Relaxed structures from a DFT study of the midpoint of the slip by 1/6[11-2] on (111) in a random fcc Cu0.917Mg0.083 alloy

They can include metastable forms and reference structures, such as a clean host or a free molecule. Learned potentials proposed many of the starting structures, and made any amorphous part.

The alloy (Cu66Mg6), relaxed in r2SCAN with the slip held at 50% of its length:
72
Lattice="7.6895 -4.4395 0 0 8.8791 0 0.6408 0.37 12.6038" pbc="T T T"
Cu 1.272 0.746 1.019
Cu 3.89 0.747 1.044
Mg 1.267 5.218 1.026
Cu 5.144 -1.523 1.109
Cu 7.664 -1.537 1.06
Cu 2.606 -1.394 1.065
Cu 6.379 0.702 1.124
Cu 2.561 2.979 1.054
Cu 5.116 2.962 1.11
Cu 7.688 3.028 1.097
Cu 3.885 5.191 1.059
Cu 6.4 5.151 1.056
Cu 3.87 3.755 3.108
Cu 1.252 8.094 3.136
Cu 7.635 -2.984 3.153
Cu 3.887 -0.762 3.151
Cu 6.416 -0.762 3.154
Mg 2.558 1.481 3.162
Cu 5.176 1.485 3.159
Cu 7.676 1.483 3.208
Cu 1.212 3.697 3.156
Cu 6.402 3.694 3.166
Cu 5.127 5.916 3.178
Cu 2.594 5.983 3.157
Cu 6.416 -2.211 5.249
Cu 2.506 -0.084 5.221
Cu 5.141 -0.006 5.189
Cu 7.646 -0.017 5.245
Cu 3.91 2.229 5.231
Mg 2.573 4.435 5.248
Cu 7.68 4.43 5.228
Cu 5.179 4.466 5.235
Cu 1.252 2.165 5.321
Cu 6.396 2.221 5.261
Cu 1.231 6.668 5.251
Cu 3.886 6.71 5.286
Cu 7.692 -1.47 7.346
Cu 1.194 0.708 7.345
Mg 3.771 0.684 7.282
Cu 6.434 0.728 7.301
Cu 5.124 3.021 7.306
Cu 7.652 2.952 7.32
Cu 1.261 5.155 7.343
Cu 6.401 5.214 7.307
Cu 2.504 7.305 7.334
Cu 5.161 -1.495 7.368
Cu 2.55 2.955 7.406
Cu 3.877 5.199 7.386
Cu 7.672 -2.934 9.416
Cu 6.442 -0.75 9.447
Cu 7.767 1.466 9.35
Cu 1.3 3.689 9.421
Cu 3.849 3.721 9.434
Cu 6.427 3.797 9.355
Cu 2.56 5.895 9.417
Cu 1.266 8.137 9.395
Cu 3.796 -0.823 9.473
Cu 2.466 1.461 9.48
Mg 5.15 1.491 9.531
Cu 5.137 5.943 9.455
Cu 0.695 0.432 11.544
Cu 0.604 4.735 11.511
Cu 3.222 4.836 11.525
Cu 2.024 7.113 11.515
Cu 4.5 -1.86 11.619
Cu 7.04 -1.895 11.584
Cu 3.252 0.416 11.574
Cu 1.929 2.631 11.592
Mg 7.097 2.594 11.573
Cu 5.749 4.821 11.571
Cu 5.78 0.263 11.677
Cu 4.431 2.651 11.669

The alloy (Cu66Mg6), relaxed in r2SCAN with the slip held at 50% of its length:
72
Lattice="7.6895 -4.4395 0 0 8.8791 0 -0.6408 0.37 12.6084" pbc="T T T"
Cu 6.956 -1.046 1.139
Cu 2.038 3.364 1.137
Cu 0.645 5.578 1.137
Cu 4.47 -1.114 1.209
Cu 3.282 1.11 1.215
Cu 4.532 3.312 1.19
Cu 3.212 5.544 1.19
Cu 5.733 5.554 1.181
Cu 1.953 7.743 1.16
Cu 5.779 1.107 1.252
Mg 0.681 1.213 1.319
Cu 7.05 3.279 1.259
Mg 0.634 4.051 3.247
Cu 5.77 4.067 3.234
Cu 6.945 -2.566 3.316
Cu 3.199 -0.357 3.272
Cu 5.696 -0.347 3.309
Cu 4.49 1.865 3.305
Cu 7.037 1.876 3.328
Cu 3.259 4.063 3.266
Cu 1.964 6.301 3.261
Cu 4.472 6.293 3.276
Cu 0.694 8.445 3.303
Cu 1.98 1.823 3.395
Cu 3.217 -1.819 5.333
Cu 4.477 4.806 5.311
Cu 5.723 -1.79 5.388
Cu 1.972 0.364 5.408
Cu 4.466 0.4 5.396
Cu 7.013 0.377 5.423
Cu 5.75 2.545 5.366
Cu 0.644 2.601 5.446
Cu 3.191 2.612 5.389
Cu 1.932 4.79 5.372
Mg 7.068 4.782 5.379
Cu 0.699 6.939 5.376
Cu 1.912 -1.084 7.446
Cu 4.48 3.266 7.381
Cu 5.801 -3.249 7.455
Cu 7.04 -1.088 7.469
Cu 4.497 -1.044 7.484
Cu 0.647 1.103 7.533
Cu 3.188 1.111 7.487
Cu 5.755 1.125 7.509
Cu 1.895 3.28 7.493
Cu 7.088 3.259 7.454
Cu 0.609 5.53 7.479
Mg 3.227 5.546 7.489
Cu 7.06 -2.524 9.536
Cu 0.69 -0.398 9.528
Mg 5.678 4.035 9.466
Cu 0.633 4.091 9.534
Cu 4.486 -2.53 9.631
Cu 3.2 -0.394 9.562
Cu 5.767 -0.356 9.571
Cu 1.907 1.819 9.588
Cu 4.429 1.78 9.582
Cu 7.055 1.821 9.588
Cu 3.115 4.013 9.607
Cu 1.909 6.298 9.588
Cu 7.055 0.357 11.638
Cu 0.679 2.657 11.6
Cu 1.901 4.842 11.635
Cu 0.657 7 11.625
Cu 3.189 -1.831 11.678
Cu 5.76 -1.83 11.652
Cu 1.989 0.383 11.662
Cu 4.497 0.351 11.685
Cu 5.735 2.519 11.706
Cu 3.207 2.589 11.674
Cu 4.39 4.829 11.681
Mg 7.069 4.784 11.665

The alloy (Cu66Mg6), relaxed in r2SCAN with the slip held at 50% of its length:
72
Lattice="7.6895 -4.4395 0 0 8.8791 0 0 -0.7399 12.6106" pbc="T T T"
Cu 7.639 -1.449 1.035
Cu 2.651 3.046 1.04
Cu 2.591 -1.52 1.086
Cu 5.112 -1.462 1.104
Cu 6.414 0.718 1.148
Cu 5.159 2.988 1.084
Cu 1.284 5.158 1.146
Cu 3.849 5.215 1.143
Cu 6.355 -3.659 1.175
Mg 1.366 0.768 1.239
Cu 3.919 0.767 1.157
Cu 7.681 2.876 1.154
Cu 3.86 -1.479 3.249
Cu 6.362 -1.464 3.248
Cu 3.877 2.928 3.229
Cu 6.377 2.94 3.22
Mg 1.271 2.986 3.245
Cu 1.329 7.392 3.226
Cu 7.608 -3.712 3.318
Cu 5.135 0.73 3.297
Cu 7.672 0.819 3.294
Cu 2.608 5.218 3.274
Cu 5.11 5.166 3.295
Cu 2.62 0.673 3.411
Cu 5.108 3.689 5.305
Cu 3.863 5.95 5.337
Cu 6.376 -2.892 5.364
Cu 2.613 -0.763 5.402
Cu 5.112 -0.714 5.372
Cu 7.652 -0.719 5.4
Cu 6.385 1.436 5.355
Cu 1.284 1.494 5.428
Cu 3.828 1.5 5.376
Cu 2.574 3.687 5.369
Cu 1.338 5.841 5.35
Mg 0.019 8.101 5.358
Cu 7.686 -2.192 7.449
Cu 5.115 2.155 7.366
Cu 6.444 4.526 7.431
Cu 0.038 6.587 7.437
Cu 2.546 6.68 7.438
Cu 5.144 -2.153 7.459
Cu 1.287 -0.01 7.515
Cu 3.827 -0.001 7.467
Cu 6.397 0.015 7.488
Cu 2.536 2.17 7.481
Cu 1.25 4.421 7.466
Mg 3.866 4.436 7.492
Mg 6.319 2.927 9.441
Cu 3.844 -1.513 9.526
Cu 0.016 0.811 9.519
Cu 1.274 2.984 9.533
Cu 1.324 7.37 9.523
Cu 6.415 -1.465 9.552
Cu 2.544 0.707 9.575
Cu 5.071 0.668 9.551
Cu 3.752 2.902 9.605
Cu 0.009 5.154 9.577
Cu 2.539 5.19 9.595
Cu 5.136 5.237 9.615
Cu 6.394 -2.93 11.635
Cu 2.642 -0.755 11.621
Cu 5.139 -0.764 11.642
Cu 3.86 1.451 11.643
Cu 1.322 1.552 11.607
Cu 0.004 3.71 11.633
Cu 2.545 3.738 11.641
Cu 3.844 5.922 11.643
Cu 6.377 1.406 11.662
Cu 5.041 3.712 11.671
Mg 7.68 3.705 11.651
Cu 1.283 5.902 11.663

The alloy (Cu66Mg6), relaxed in r2SCAN with the slip held at 50% of its length:
72
Lattice="7.6895 -4.4395 0 0 8.8791 0 0.6408 0.37 12.6042" pbc="T T T"
Cu 5.101 -1.471 1.096
Cu 7.637 -1.458 1.059
Cu 6.437 0.722 1.125
Cu 3.943 0.764 1.125
Cu 7.688 2.896 1.134
Cu 2.66 3.019 1.087
Cu 5.173 2.965 1.091
Cu 1.284 5.183 1.083
Cu 3.825 5.198 1.104
Cu 6.325 5.195 1.124
Cu 2.576 7.378 1.07
Mg 1.372 0.812 1.268
Cu 7.509 -2.942 3.186
Cu 3.796 -0.71 3.176
Cu 6.306 -0.726 3.191
Cu 5.183 1.507 3.203
Cu 7.688 1.464 3.221
Cu 3.957 3.725 3.17
Cu 6.463 3.696 3.165
Cu 2.591 5.932 3.164
Cu 5.066 5.953 3.174
Cu 1.297 8.022 3.19
Mg 1.277 3.651 3.25
Cu 2.697 1.504 3.36
Cu 5.728 4.796 5.247
Cu 4.511 -1.816 5.294
Cu 7.026 -1.781 5.345
Mg 0.674 0.372 5.289
Cu 4.437 2.576 5.323
Cu 7.021 2.551 5.318
Cu 3.164 4.767 5.294
Cu 1.986 6.955 5.349
Cu 3.275 0.343 5.417
Cu 5.774 0.397 5.363
Cu 0.614 4.847 5.441
Cu 1.943 2.602 5.502
Cu 5.749 3.266 7.318
Cu 7.086 -3.253 7.394
Cu 3.197 -1.095 7.433
Cu 5.783 -1.045 7.444
Mg 4.503 5.54 7.435
Cu 0.679 7.706 7.395
Cu 1.925 1.09 7.513
Cu 4.47 1.112 7.463
Cu 7.033 1.137 7.487
Cu 3.187 3.284 7.493
Cu 0.627 3.359 7.463
Cu 1.899 5.531 7.468
Mg 6.965 4.035 9.407
Cu 1.967 -0.405 9.504
Cu 4.484 -0.401 9.518
Cu 7.047 -0.351 9.543
Cu 5.705 1.787 9.541
Cu 0.652 1.92 9.506
Cu 1.913 4.089 9.531
Cu 5.776 -2.534 9.584
Cu 3.18 1.821 9.572
Cu 4.4 4.019 9.584
Cu 0.652 6.263 9.557
Cu 3.19 6.29 9.571
Cu 4.482 -1.85 11.624
Cu 7.031 -1.82 11.623
Cu 5.779 0.349 11.627
Mg 0.646 0.382 11.633
Cu 3.282 0.362 11.613
Cu 7.018 2.521 11.64
Cu 4.495 2.571 11.637
Cu 1.959 2.666 11.612
Cu 0.639 4.813 11.62
Cu 3.187 4.831 11.628
Cu 5.686 4.812 11.644
Cu 1.926 7.014 11.624

The alloy (Cu66Mg6), relaxed in r2SCAN with the slip held at 50% of its length:
72
Lattice="7.6895 -4.4395 0 0 8.8791 0 -0.6408 0.37 12.6086" pbc="T T T"
Cu 7.636 -1.465 1.022
Cu 2.656 3.012 1.042
Cu 5.111 -1.479 1.084
Cu 6.439 0.725 1.114
Cu 3.939 0.755 1.087
Cu 5.165 2.966 1.076
Cu 1.28 5.203 1.057
Cu 3.826 5.199 1.113
Cu 6.339 5.201 1.132
Cu -0.001 7.352 1.148
Cu 2.581 7.378 1.07
Mg 1.361 0.797 1.205
Cu 3.841 -0.723 3.14
Cu 5.113 -2.949 3.186
Cu 6.346 -0.72 3.167
Cu -0.08 1.482 3.214
Cu 5.142 1.495 3.172
Mg 1.265 3.677 3.158
Cu 3.905 3.695 3.161
Cu 6.407 3.698 3.161
Cu 2.59 5.937 3.175
Cu -0.022 5.953 3.228
Cu 1.319 8.076 3.224
Cu 2.624 1.454 3.277
Cu 3.873 -2.185 5.209
Cu 6.382 -2.13 5.246
Cu 2.633 -0.038 5.285
Cu 5.122 0.031 5.258
Cu 3.839 2.208 5.254
Cu 6.358 2.2 5.287
Cu 2.579 4.389 5.255
Cu -0.028 4.464 5.319
Cu 5.069 4.46 5.252
Cu 1.334 6.565 5.299
Mg 0.01 8.867 5.328
Cu 1.294 2.218 5.359
Cu 5.846 -3.293 7.344
Cu 4.466 3.251 7.34
Cu 1.892 -1.069 7.411
Cu 4.519 -1.062 7.401
Cu 7.055 -1.092 7.418
Cu 3.174 1.107 7.416
Cu 5.758 1.108 7.446
Mg 3.226 5.559 7.425
Cu 0.642 1.132 7.532
Cu 1.901 3.303 7.458
Cu 7.062 3.257 7.453
Cu 0.596 5.553 7.46
Mg 5.668 4.044 9.42
Cu 7.051 -2.517 9.496
Cu 3.213 -0.407 9.486
Cu 5.772 -0.361 9.515
Cu 4.433 1.775 9.511
Cu 0.631 4.089 9.505
Cu 0.685 8.48 9.503
Cu 4.495 -2.536 9.566
Cu 1.913 1.823 9.552
Cu 7.051 1.819 9.562
Cu 3.113 4.026 9.568
Cu 1.904 6.296 9.559
Mg 7.041 -4.06 11.62
Cu 5.745 -1.823 11.606
Cu 4.503 0.345 11.604
Cu 2.004 0.357 11.585
Cu 7.049 0.37 11.602
Cu 5.74 2.519 11.641
Cu 3.224 2.569 11.608
Cu 0.681 2.662 11.577
Cu 1.904 4.837 11.611
Cu 4.398 4.82 11.648
Cu 0.643 7.023 11.618
Cu 3.199 7.031 11.615

The alloy (Cu66Mg6), relaxed in r2SCAN with the slip held at 50% of its length:
72
Lattice="7.6895 -4.4395 0 0 8.8791 0 0 -0.7399 12.612" pbc="T T T"
Cu 7.643 -1.453 1.022
Cu 2.658 3.006 1.022
Cu 5.161 2.957 1.049
Cu 1.292 5.203 1.035
Cu 6.337 -3.676 1.112
Cu 2.581 -1.496 1.062
Cu 5.114 -1.474 1.09
Cu 6.439 0.72 1.102
Cu 3.931 0.757 1.067
Cu 7.687 2.909 1.111
Cu 3.832 5.195 1.1
Mg 1.346 0.796 1.179
Cu 3.836 -0.719 3.143
Mg 1.278 3.685 3.146
Cu 3.903 3.696 3.14
Cu 6.41 3.69 3.114
Cu 5.11 -2.94 3.183
Cu 7.598 -2.945 3.197
Cu 1.317 -0.808 3.196
Cu 6.346 -0.725 3.187
Cu 2.617 1.455 3.25
Cu 5.135 1.489 3.156
Cu 7.679 1.5 3.191
Cu 2.602 5.938 3.161
Cu 3.856 -2.178 5.228
Cu 3.831 2.237 5.231
Cu 6.4 2.166 5.219
Cu 5.106 4.455 5.193
Cu 6.367 -2.175 5.296
Mg 0.004 -0.017 5.275
Cu 2.611 0.007 5.273
Cu 5.113 0.03 5.26
Cu 7.66 -0.006 5.319
Cu 1.282 2.228 5.315
Cu 2.583 4.425 5.27
Cu 1.339 6.559 5.26
Cu 5.113 2.936 7.181
Cu 2.562 -1.411 7.304
Cu 2.529 2.913 7.333
Cu 0.059 7.321 7.294
Cu 6.423 -3.707 7.431
Cu 7.672 -1.508 7.367
Cu 5.142 -1.391 7.352
Cu 1.298 0.734 7.414
Cu 3.845 0.778 7.364
Cu 6.398 0.753 7.386
Cu 1.245 5.133 7.401
Mg 3.851 5.203 7.424
Mg 6.317 2.914 9.355
Cu 1.33 7.38 9.435
Cu 3.839 -1.53 9.478
Cu 6.4 -1.481 9.507
Cu 5.073 0.635 9.516
Cu 2.557 0.722 9.523
Cu 7.684 0.709 9.543
Cu 0.026 0.836 9.504
Cu 1.276 2.994 9.482
Cu 3.769 2.961 9.466
Cu 2.522 5.178 9.599
Cu 5.138 5.213 9.645
Cu 6.398 -2.925 11.625
Cu 5.14 -0.77 11.607
Cu 2.638 -0.747 11.566
Cu 6.376 1.404 11.619
Cu 3.859 1.471 11.566
Cu 1.324 1.555 11.567
Cu 0.006 3.702 11.588
Cu 2.557 3.716 11.596
Cu 5.042 3.691 11.634
Mg 7.674 3.705 11.578
Cu 1.279 5.922 11.61
Cu 3.836 5.924 11.636

The alloy (Cu66Mg6), relaxed in r2SCAN with the slip held at 50% of its length:
72
Lattice="7.6895 -4.4395 0 0 8.8791 0 0.6408 0.37 12.6063" pbc="T T T"
Cu 7.631 -1.466 0.971
Cu 2.657 3.012 1.016
Cu 1.283 5.212 1.02
Cu 2.582 7.385 1.048
Cu 5.116 -1.483 1.065
Cu 3.939 0.749 1.073
Cu 6.443 0.715 1.112
Mg 1.348 0.798 1.132
Cu 7.694 2.926 1.093
Cu 5.157 2.953 1.072
Cu 3.822 5.203 1.114
Cu 6.348 5.199 1.088
Cu 3.842 -0.729 3.132
Mg 1.267 3.686 3.116
Cu 6.41 3.692 3.103
Cu 7.608 -2.95 3.162
Cu 6.344 -0.731 3.159
Cu 2.624 1.457 3.239
Cu 5.135 1.489 3.169
Cu 7.673 1.517 3.183
Cu 3.896 3.693 3.151
Cu 2.592 5.94 3.154
Cu 5.114 5.925 3.168
Cu 1.326 8.083 3.167
Cu 6.374 -2.168 5.246
Cu 6.381 2.18 5.241
Cu 5.113 4.431 5.201
Mg 7.706 4.415 5.243
Cu 1.326 6.575 5.248
Cu 3.859 6.687 5.209
Cu 2.616 -0.003 5.258
Cu 5.112 0.021 5.25
Cu 7.651 0.014 5.274
Cu 1.295 2.231 5.297
Cu 3.838 2.241 5.266
Cu 2.571 4.425 5.253
Cu 7.683 -1.451 7.297
Cu 5.146 -1.422 7.339
Cu 3.834 0.736 7.34
Cu 5.13 2.908 7.298
Cu 7.702 2.898 7.33
Cu 1.244 5.166 7.347
Cu 6.437 5.235 7.329
Cu 2.552 7.419 7.288
Cu 1.298 0.734 7.373
Cu 6.394 0.756 7.359
Cu 2.538 2.913 7.357
Mg 3.869 5.18 7.387
Cu 7.699 -2.859 9.327
Cu 1.332 8.079 9.335
Cu 3.829 -0.784 9.407
Cu 6.411 -0.705 9.411
Cu 2.538 1.441 9.448
Cu 5.06 1.406 9.434
Cu 1.263 3.713 9.4
Cu 7.693 1.453 9.456
Cu 3.746 3.633 9.49
Mg 6.354 3.69 9.454
Cu 2.534 5.909 9.471
Cu 5.162 5.996 9.528
Cu 6.991 -1.843 11.535
Mg 0.61 0.371 11.477
Cu 1.973 2.671 11.531
Cu 4.461 -1.834 11.612
Cu 3.3 0.373 11.552
Cu 5.797 0.352 11.586
Cu 4.513 2.569 11.583
Cu 0.65 4.802 11.564
Cu 3.201 4.839 11.584
Cu 1.927 7.032 11.572
Cu 7.043 2.498 11.667
Cu 5.664 4.822 11.687
